Relaxed structures: Im-3m Na(111) on P63/mmc Ti(10-11)

2 cells of Na(111) on 4 of Ti(10-11), with [10-1] along [1-210]; the film is strained by +3.2% and −0.9% in the plane and −0.4% along its normal. The learned potential PET-MAD placed the film on the substrate, for up to three pairs of terminations. DFT then relaxed up to 6 Å on each side of the interface, with the rest of the substrate held and the rest of the film rigid, and the same atoms of each slab alone.

The interface (Na20Ti48), relaxed in r2SCAN+rVV10:
68
Lattice="-5.86 0 0 0 -10.5726 0 0 0 38.4" pbc="T T F"
Ti -2.938 -5.401 7.568
Ti -0.009 -5.401 7.568
Ti -4.404 -0.114 7.568
Ti -1.474 -0.114 7.568
Ti -4.406 -7.837 7.953
Ti -1.476 -7.837 7.953
Ti -2.941 -2.551 7.953
Ti -0.011 -2.551 7.953
Ti -5.859 -9.565 9.595
Ti -2.929 -9.565 9.595
Ti -4.394 -4.278 9.595
Ti -1.464 -4.278 9.595
Ti -2.934 -6.689 10.027
Ti -0.004 -6.689 10.027
Ti -4.399 -1.403 10.027
Ti -1.469 -1.403 10.027
Ti -4.396 -8.329 11.861
Ti -1.466 -8.329 11.861
Ti -2.931 -3.043 11.861
Ti -0.001 -3.043 11.861
Ti -4.395 -5.483 12.229
Ti -1.465 -5.483 12.229
Ti -2.93 -0.197 12.229
Ti 0 -0.197 12.229
Ti -2.93 -7.111 14.084
Ti 0 -7.111 14.084
Ti -4.395 -1.825 14.084
Ti -1.465 -1.825 14.084
Ti -4.386 -9.552 14.438
Ti -2.937 -4.266 14.438
Ti -1.456 -9.554 14.453
Ti -0.008 -4.269 14.454
Ti -4.388 -5.877 16.311
Ti -1.485 -5.878 16.317
Ti -5.841 -0.59 16.317
Ti -2.934 -0.591 16.312
Ti -5.822 -8.303 16.681
Ti -2.908 -8.309 16.684
Ti -4.411 -3.022 16.684
Ti -1.497 -3.02 16.68
Ti -1.421 -10.006 18.425
Ti -0.041 -4.719 18.42
Ti -4.41 -10.012 18.502
Ti -2.911 -4.727 18.504
Ti -4.339 -7.158 18.787
Ti -1.417 -7.173 18.802
Ti -2.979 -1.872 18.788
Ti -0.042 -1.887 18.799
Na -2.332 -9.953 21.252
Na -5.034 -4.67 21.252
Na -5.291 -8.193 21.637
Na -2.051 -2.908 21.644
Na -2.233 -6.205 21.793
Na -5.127 -0.915 21.789
Na -2.195 -8.658 24.25
Na -5.01 -3.366 24.247
Na -5.098 -6.756 25.053
Na -2.106 -1.473 25.06
Na -5.066 -10.247 26.247
Na -2.136 -4.961 26.247
Na -2.136 -8.462 27.48
Na -5.066 -3.176 27.48
Na -5.063 -6.684 28.794
Na -2.133 -1.398 28.794
Na -5.062 -10.19 29.77
Na -2.132 -4.903 29.77
Na -2.123 -8.373 30.916
Na -5.053 -3.086 30.916

The strained slab of Im-3m Na(111) alone (Na20), relaxed in r2SCAN+rVV10:
20
Lattice="-5.86 0 0 0 -10.5726 0 0 0 24" pbc="T T F"
Na -2.135 -8.695 6.778
Na -5.066 -3.385 6.771
Na -5.073 -6.871 8.002
Na -2.143 -1.587 8.02
Na -5.07 -10.368 8.906
Na -2.139 -5.084 8.904
Na -2.138 -8.577 10.248
Na -5.067 -3.291 10.25
Na -5.065 -6.784 11.523
Na -2.136 -1.497 11.532
Na -5.062 -10.277 12.56
Na -2.132 -4.99 12.56
Na -2.132 -8.492 13.792
Na -5.062 -3.205 13.792
Na -5.059 -6.714 15.106
Na -2.129 -1.427 15.106
Na -5.058 -10.219 16.083
Na -2.128 -4.933 16.083
Na -2.12 -8.402 17.229
Na -5.05 -3.116 17.229
